Relaxed surfaces of ScVGe (I4/mmm)

Miller indices refer to the conventional cell with roughly a = 3.7 Å, c = 14.3 Å. A slab's termination, or an adsorbate's site, needn't be the most stable one. Unless it was free, the lattice is the bulk crystal's, which may come from another functional.

A (001) slab (4 Ge, 4 Sc and 4 V atoms), relaxed in PBEsol:
12
Lattice="3.7094 0 0 0 3.7094 0 0 0 27.1353" pbc="T T F"
Sc 0 0 7.555
Ge 1.855 1.855 8.117
V 1.855 0 9.96
V 0 1.855 9.96
Ge 1.855 1.855 11.801
Sc 0 0 12.47
Sc 1.855 1.855 14.665
Ge 0 0 15.335
V 1.855 0 17.175
V 0 1.855 17.175
Ge 0 0 19.018
Sc 1.855 1.855 19.58
